Relaxed crystal structures

GdIn17Ga18As36 (P-4m2), relaxed in r2SCAN+rVV10:
{"group": "P-4m2", "cell": {"a": 12.411, "c": 11.867}, "sites": [["Gd", "1a", 0, 0, 0], ["In", "1d", 0, 0, 0.5], ["In", "4j", 0.3323, 0, -0.0012], ["In", "4j", 0.3341, 0, 0.4999], ["In", "4h", 0.3327, 0.3327, 0], ["In", "4i", 0.336, 0.336, 0.5], ["Ga", "2f", 0.5, 0.5, 0.2471], ["Ga", "8l", 0.1684, 0.1693, 0.2547], ["Ga", "4k", 0.1669, 0.5, 0.2496], ["Ga", "4k", 0.1663, 0.5, 0.7512], ["As", "4j", 0, 0.1726, 0.1456], ["As", "2g", 0, 0.5, 0.1344], ["As", "8l", 0.3324, 0.1663, 0.1352], ["As", "4k", 0.3327, 0.5, 0.1337], ["As", "4j", 0, 0.1672, 0.6338], ["As", "2g", 0, 0.5, 0.6359], ["As", "8l", 0.3358, 0.1684, 0.6322], ["As", "4k", 0.3343, 0.5, 0.6377]]}

EuIn16Ga18GeAs36 (Pm), relaxed in r2SCAN+rVV10:
{"group": "Pm", "cell": {"a": 12.446, "b": 12.393, "c": 11.825, "beta": 89.97}, "sites": [["Eu", "1a", -0.0056, 0, -0.0128], ["Ge", "1a", 0.3355, 0, 0.996], ["In", "1a", 0.6676, 0, 0.003], ["In", "2c", -0.0017, 0.3303, 0.0035], ["In", "2c", 0.3318, 0.3326, -0.0032], ["In", "2c", 0.6687, 0.3333, -0.0008], ["In", "1a", 0, 0, 0.5006], ["In", "1a", 0.334, 0, 0.4992], ["In", "1a", 0.6652, 0, 0.5005], ["In", "2c", 0.0024, 0.331, 0.5002], ["In", "2c", 0.3358, 0.3366, 0.4979], ["In", "2c", 0.6599, 0.3354, 0.4974], ["Ga", "2c", 0.1654, 0.1658, 0.2502], ["Ga", "2c", 0.5007, 0.1636, 0.2447], ["Ga", "2c", 0.8334, 0.17, 0.2569], ["Ga", "1b", 0.1652, 0.5, 0.2487], ["Ga", "1b", 0.4993, 0.5, 0.2436], ["Ga", "1b", 0.8339, 0.5, 0.2522], ["Ga", "2c", 0.1735, 0.1683, 0.7484], ["Ga", "2c", 0.4974, 0.1676, 0.7523], ["Ga", "2c", 0.8278, 0.1687, 0.7434], ["Ga", "1b", 0.1652, 0.5, 0.75], ["Ga", "1b", 0.5, 0.5, 0.7509], ["Ga", "1b", 0.8336, 0.5, 0.7484], ["As", "2c", -0.0022, 0.17, 0.1455], ["As", "2c", 0.3323, 0.1582, 0.1258], ["As", "2c", 0.6698, 0.1676, 0.1361], ["As", "1b", -0.0013, 0.5, 0.1343], ["As", "1b", 0.3313, 0.5, 0.1324], ["As", "1b", 0.6685, 0.5, 0.1343], ["As", "2c", 0.0019, 0.165, 0.638], ["As", "2c", 0.3363, 0.1691, 0.6311], ["As", "2c", 0.6604, 0.1692, 0.6317], ["As", "1b", 0.0009, 0.5, 0.6332], ["As", "1b", 0.3337, 0.5, 0.637], ["As", "1b", 0.6643, 0.5, 0.6352], ["As", "1a", 0.1883, 0, 0.8615], ["As", "1a", 0.4955, 0, 0.8745], ["As", "1a", 0.812, 0, 0.8461], ["As", "2c", 0.1643, 0.3332, 0.8653], ["As", "2c", 0.5005, 0.3339, 0.8666], ["As", "2c", 0.8341, 0.3327, 0.8633], ["As", "1a", 0.1672, 0, 0.3662], ["As", "1a", 0.4999, 0, 0.3633], ["As", "1a", 0.8323, 0, 0.368], ["As", "2c", 0.1696, 0.3334, 0.3643], ["As", "2c", 0.4973, 0.3332, 0.3572], ["As", "2c", 0.8314, 0.3354, 0.3711]]}

MnIn17Ga18As35Te (Pm), relaxed in r2SCAN+rVV10:
{"group": "Pm", "cell": {"a": 12.399, "b": 12.418, "c": 11.826, "beta": 89.97}, "sites": [["Mn", "1a", 0.9889, 0, 0.0091], ["In", "1a", 0.3459, 0, 0.0104], ["In", "1a", 0.672, 0, -0.0024], ["In", "2c", -0.0018, 0.33, 0.0034], ["In", "2c", 0.3342, 0.3335, -0.0003], ["In", "2c", 0.6675, 0.3325, 0.0006], ["In", "1a", 0.0005, 0, 0.499], ["In", "1a", 0.3326, 0, 0.4987], ["In", "1a", 0.667, 0, 0.5002], ["In", "2c", -0.0009, 0.3348, 0.4984], ["In", "2c", 0.3341, 0.3349, 0.4983], ["In", "2c", 0.667, 0.3339, 0.501], ["Ga", "2c", 0.1632, 0.1672, 0.2499], ["Ga", "2c", 0.5016, 0.1672, 0.2506], ["Ga", "2c", 0.8354, 0.1672, 0.2499], ["Ga", "1b", 0.1659, 0.5, 0.2495], ["Ga", "1b", 0.5007, 0.5, 0.2489], ["Ga", "1b", 0.8333, 0.5, 0.2497], ["Ga", "2c", 0.1663, 0.1799, 0.7405], ["Ga", "2c", 0.5005, 0.1676, 0.7504], ["Ga", "2c", 0.8322, 0.1649, 0.7521], ["Ga", "1b", 0.1662, 0.5, 0.7501], ["Ga", "1b", 0.5001, 0.5, 0.7502], ["Ga", "1b", 0.8337, 0.5, 0.7515], ["As", "2c", -0.0004, 0.1609, 0.1334], ["As", "2c", 0.3332, 0.1693, 0.138], ["As", "2c", 0.6677, 0.1657, 0.135], ["As", "1b", -0.0003, 0.5, 0.1342], ["As", "1b", 0.3332, 0.5, 0.1348], ["As", "1b", 0.667, 0.5, 0.1341], ["As", "2c", -0.0023, 0.1677, 0.6329], ["As", "2c", 0.335, 0.1676, 0.6328], ["As", "2c", 0.6666, 0.1667, 0.635], ["As", "1b", -0.0002, 0.5, 0.6352], ["As", "1b", 0.3333, 0.5, 0.6354], ["As", "1b", 0.6671, 0.5, 0.6363], ["Te", "1a", 0.1619, 0, 0.8688], ["As", "1a", 0.5024, 0, 0.8643], ["As", "1a", 0.841, 0, 0.8668], ["As", "2c", 0.1655, 0.3357, 0.8671], ["As", "2c", 0.5007, 0.3336, 0.8653], ["As", "2c", 0.8338, 0.3327, 0.8651], ["As", "1a", 0.1667, 0, 0.3641], ["As", "1a", 0.5003, 0, 0.3651], ["As", "1a", 0.8332, 0, 0.365], ["As", "2c", 0.1667, 0.3338, 0.3648], ["As", "2c", 0.5014, 0.3341, 0.3647], ["As", "2c", 0.8323, 0.3338, 0.3646]]}

MnIn17Ga18As35S (Pm), relaxed in r2SCAN+rVV10:
{"group": "Pm", "cell": {"a": 12.37, "b": 12.373, "c": 11.785, "beta": 90.04}, "sites": [["Mn", "1a", 1.0111, 0, -0.0083], ["In", "1a", 0.3348, 0, -0.0001], ["In", "1a", 0.6719, 0, -0.0015], ["In", "2c", -0.0017, 0.3297, 0.004], ["In", "2c", 0.3338, 0.3341, -0.0003], ["In", "2c", 0.6675, 0.3335, 0.001], ["In", "1a", 0.0003, 0, 0.4989], ["In", "1a", 0.3325, 0, 0.4984], ["In", "1a", 0.6668, 0, 0.4996], ["In", "2c", 0.0006, 0.3325, 0.5014], ["In", "2c", 0.3323, 0.3329, 0.5005], ["In", "2c", 0.6673, 0.3324, 0.4988], ["Ga", "2c", 0.1617, 0.1668, 0.248], ["Ga", "2c", 0.4994, 0.1658, 0.2481], ["Ga", "2c", 0.8368, 0.1654, 0.2469], ["Ga", "1b", 0.1655, 0.5, 0.2508], ["Ga", "1b", 0.4996, 0.5, 0.2509], ["Ga", "1b", 0.8346, 0.5, 0.2518], ["Ga", "2c", 0.1666, 0.1683, 0.7487], ["Ga", "2c", 0.501, 0.1672, 0.7504], ["Ga", "2c", 0.832, 0.1636, 0.7535], ["Ga", "1b", 0.1659, 0.5, 0.75], ["Ga", "1b", 0.5007, 0.5, 0.7491], ["Ga", "1b", 0.8327, 0.5, 0.7509], ["As", "2c", 0.0004, 0.1562, 0.1281], ["As", "2c", 0.3303, 0.167, 0.1341], ["As", "2c", 0.6671, 0.1661, 0.1349], ["As", "1b", -0.0002, 0.5, 0.1349], ["As", "1b", 0.3327, 0.5, 0.1359], ["As", "1b", 0.667, 0.5, 0.1369], ["As", "2c", -0.0009, 0.1647, 0.6371], ["As", "2c", 0.3335, 0.1651, 0.6362], ["As", "2c", 0.667, 0.1664, 0.6351], ["As", "1b", -0.0006, 0.5, 0.6355], ["As", "1b", 0.3329, 0.5, 0.6354], ["As", "1b", 0.667, 0.5, 0.6334], ["S", "1a", 0.1675, 0, 0.8629], ["As", "1a", 0.501, 0, 0.8647], ["As", "1a", 0.8437, 0, 0.8703], ["As", "2c", 0.1652, 0.3327, 0.8672], ["As", "2c", 0.5007, 0.3339, 0.8651], ["As", "2c", 0.8336, 0.333, 0.8652], ["As", "1a", 0.1663, 0, 0.3636], ["As", "1a", 0.4997, 0, 0.3644], ["As", "1a", 0.8332, 0, 0.3644], ["As", "2c", 0.1661, 0.3326, 0.3648], ["As", "2c", 0.4991, 0.3321, 0.3648], ["As", "2c", 0.8347, 0.3315, 0.3645]]}

MnIn16Ga18SiAs36 (Pm), relaxed in r2SCAN+rVV10:
{"group": "Pm", "cell": {"a": 12.367, "b": 12.354, "c": 11.739, "beta": 90.01}, "sites": [["Mn", "1a", 0.0021, 0, 0.9989], ["Si", "1a", 0.3325, 0, 0.9981], ["In", "1a", 0.6706, 0, -0.0001], ["In", "2c", -0.0016, 0.3306, 0.0033], ["In", "2c", 0.3326, 0.3328, -0.0022], ["In", "2c", 0.6688, 0.3341, 0.0001], ["In", "1a", 0.0005, 0, 0.5015], ["In", "1a", 0.333, 0, 0.4998], ["In", "1a", 0.6665, 0, 0.5011], ["In", "2c", 0.0033, 0.3295, 0.5007], ["In", "2c", 0.3329, 0.3327, 0.4987], ["In", "2c", 0.6637, 0.3299, 0.4999], ["Ga", "2c", 0.1625, 0.1626, 0.2437], ["Ga", "2c", 0.5005, 0.1627, 0.2446], ["Ga", "2c", 0.8364, 0.1668, 0.2505], ["Ga", "1b", 0.1655, 0.5, 0.25], ["Ga", "1b", 0.5003, 0.5, 0.2493], ["Ga", "1b", 0.8341, 0.5, 0.2547], ["Ga", "2c", 0.1705, 0.1643, 0.7565], ["Ga", "2c", 0.4963, 0.1667, 0.7541], ["Ga", "2c", 0.833, 0.1639, 0.7524], ["Ga", "1b", 0.1659, 0.5, 0.7493], ["Ga", "1b", 0.5002, 0.5, 0.748], ["Ga", "1b", 0.8336, 0.5, 0.7472], ["As", "2c", -0.0024, 0.1583, 0.1297], ["As", "2c", 0.3325, 0.1545, 0.1229], ["As", "2c", 0.6691, 0.1667, 0.1348], ["As", "1b", -0.0014, 0.5, 0.1361], ["As", "1b", 0.3329, 0.5, 0.1351], ["As", "1b", 0.6682, 0.5, 0.137], ["As", "2c", 0.0028, 0.1645, 0.6401], ["As", "2c", 0.3329, 0.1666, 0.6357], ["As", "2c", 0.664, 0.1647, 0.6393], ["As", "1b", 0.0013, 0.5, 0.6319], ["As", "1b", 0.3328, 0.5, 0.6337], ["As", "1b", 0.6655, 0.5, 0.6318], ["As", "1a", 0.1742, 0, 0.8819], ["As", "1a", 0.4897, 0, 0.8778], ["As", "1a", 0.8407, 0, 0.8694], ["As", "2c", 0.1647, 0.3342, 0.8659], ["As", "2c", 0.5008, 0.3348, 0.8657], ["As", "2c", 0.8342, 0.3337, 0.8634], ["As", "1a", 0.1665, 0, 0.3644], ["As", "1a", 0.4999, 0, 0.3646], ["As", "1a", 0.8334, 0, 0.3666], ["As", "2c", 0.1683, 0.33, 0.3606], ["As", "2c", 0.498, 0.3304, 0.3608], ["As", "2c", 0.8337, 0.3316, 0.3685]]}

MnIn17Ga18As35Se (Pm), relaxed in r2SCAN+rVV10:
{"group": "Pm", "cell": {"a": 12.381, "b": 12.39, "c": 11.802, "beta": 90.01}, "sites": [["Mn", "1a", 0.003, 0, 0.9983], ["In", "1a", 0.3389, 0, 0.0037], ["In", "1a", 0.6721, 0, 0.998], ["In", "2c", 0.9982, 0.3298, 0.0038], ["In", "2c", 0.334, 0.3339, -0.0003], ["In", "2c", 0.6675, 0.3331, 0.0008], ["In", "1a", 0.0005, 0, 0.4989], ["In", "1a", 0.3326, 0, 0.4985], ["In", "1a", 0.667, 0, 0.4998], ["In", "2c", -0.0001, 0.3333, 0.5002], ["In", "2c", 0.333, 0.3337, 0.4995], ["In", "2c", 0.6671, 0.333, 0.4996], ["Ga", "2c", 0.1624, 0.167, 0.2487], ["Ga", "2c", 0.5003, 0.1663, 0.249], ["Ga", "2c", 0.8363, 0.1661, 0.248], ["Ga", "1b", 0.1656, 0.5, 0.2503], ["Ga", "1b", 0.4999, 0.5, 0.2501], ["Ga", "1b", 0.8339, 0.5, 0.2509], ["Ga", "2c", 0.1666, 0.1734, 0.7452], ["Ga", "2c", 0.5009, 0.1673, 0.7504], ["Ga", "2c", 0.8322, 0.1642, 0.7529], ["Ga", "1b", 0.1659, 0.5, 0.75], ["Ga", "1b", 0.5004, 0.5, 0.7495], ["Ga", "1b", 0.833, 0.5, 0.7511], ["As", "2c", 0.0002, 0.1581, 0.1302], ["As", "2c", 0.3315, 0.1678, 0.1355], ["As", "2c", 0.6674, 0.1659, 0.1349], ["As", "1b", -0.0003, 0.5, 0.1346], ["As", "1b", 0.3328, 0.5, 0.1355], ["As", "1b", 0.6669, 0.5, 0.1357], ["As", "2c", 0.9986, 0.1659, 0.6354], ["As", "2c", 0.3343, 0.1662, 0.6348], ["As", "2c", 0.6669, 0.1666, 0.635], ["As", "1b", -0.0006, 0.5, 0.6353], ["As", "1b", 0.333, 0.5, 0.6354], ["As", "1b", 0.6669, 0.5, 0.6345], ["Se", "1a", 0.1658, 0, 0.8646], ["As", "1a", 0.5017, 0, 0.8646], ["As", "1a", 0.8427, 0, 0.8687], ["As", "2c", 0.1653, 0.334, 0.8673], ["As", "2c", 0.5007, 0.3338, 0.8651], ["As", "2c", 0.8337, 0.3329, 0.8652], ["As", "1a", 0.1666, 0, 0.3637], ["As", "1a", 0.5, 0, 0.3647], ["As", "1a", 0.8334, 0, 0.3647], ["As", "2c", 0.1664, 0.3331, 0.3648], ["As", "2c", 0.5, 0.3329, 0.3647], ["As", "2c", 0.8337, 0.3324, 0.3645]]}

InGaAs2 (P-4m2), relaxed in r2SCANh:
{"group": "P-4m2", "cell": {"a": 4.145, "c": 5.892}, "sites": [["In", "1a", 0, 0, 0], ["Ga", "1c", 0.5, 0.5, 0.5], ["As", "2g", 0, 0.5, 0.2699]]}

MnIn18Ga17As35Se (Pm), relaxed in r2SCAN+rVV10:
{"group": "Pm", "cell": {"a": 12.429, "b": 12.422, "c": 11.796, "beta": 89.96}, "sites": [["In", "1a", 0, 0, 0], ["In", "1a", 0.334, 0, 0], ["In", "1a", 0.6679, 0, -0.0001], ["In", "2c", 0.9968, 0.3347, 0.0004], ["In", "2c", 0.3347, 0.326, 0.9929], ["In", "2c", 0.6682, 0.3325, 0.999], ["In", "1a", 0.001, 0, 0.5003], ["In", "1a", 0.3334, 0, 0.4999], ["In", "1a", 0.6672, 0, 0.4977], ["In", "2c", 0.0025, 0.3323, 0.4983], ["In", "2c", 0.3309, 0.3314, 0.4996], ["In", "2c", 0.6675, 0.3333, 0.4982], ["Ga", "2c", 0.1657, 0.1664, 0.2527], ["Ga", "2c", 0.5013, 0.1668, 0.2487], ["Ga", "2c", 0.835, 0.167, 0.2499], ["Mn", "1b", 0.1691, 0.5, 0.247], ["Ga", "1b", 0.5092, 0.5, 0.2529], ["Ga", "1b", 0.8349, 0.5, 0.2478], ["Ga", "2c", 0.1671, 0.1665, 0.7502], ["Ga", "2c", 0.5014, 0.1654, 0.7489], ["Ga", "2c", 0.8334, 0.1659, 0.7485], ["Ga", "1b", 0.1669, 0.5, 0.748], ["Ga", "1b", 0.4998, 0.5, 0.7468], ["Ga", "1b", 0.8339, 0.5, 0.7479], ["As", "2c", 0.0009, 0.1669, 0.1343], ["As", "2c", 0.3331, 0.1669, 0.1363], ["As", "2c", 0.6682, 0.1666, 0.1348], ["As", "1b", 0.9984, 0.5, 0.1337], ["Se", "1b", 0.3432, 0.5, 0.1283], ["As", "1b", 0.6691, 0.5, 0.1328], ["As", "2c", 0.0005, 0.1668, 0.6352], ["As", "2c", 0.3345, 0.1661, 0.636], ["As", "2c", 0.6671, 0.1663, 0.633], ["As", "1b", 0.0006, 0.5, 0.6329], ["As", "1b", 0.3331, 0.5, 0.6329], ["As", "1b", 0.6669, 0.5, 0.6332], ["As", "1a", 0.1672, 0, 0.8655], ["As", "1a", 0.5013, 0, 0.8655], ["As", "1a", 0.8338, 0, 0.8643], ["As", "2c", 0.1645, 0.3344, 0.865], ["As", "2c", 0.5027, 0.3334, 0.8623], ["As", "2c", 0.8331, 0.3328, 0.8621], ["As", "1a", 0.1673, 0, 0.3647], ["As", "1a", 0.4998, 0, 0.3638], ["As", "1a", 0.8347, 0, 0.3644], ["As", "2c", 0.1677, 0.3313, 0.3635], ["As", "2c", 0.499, 0.3329, 0.3647], ["As", "2c", 0.8345, 0.3338, 0.3643]]}
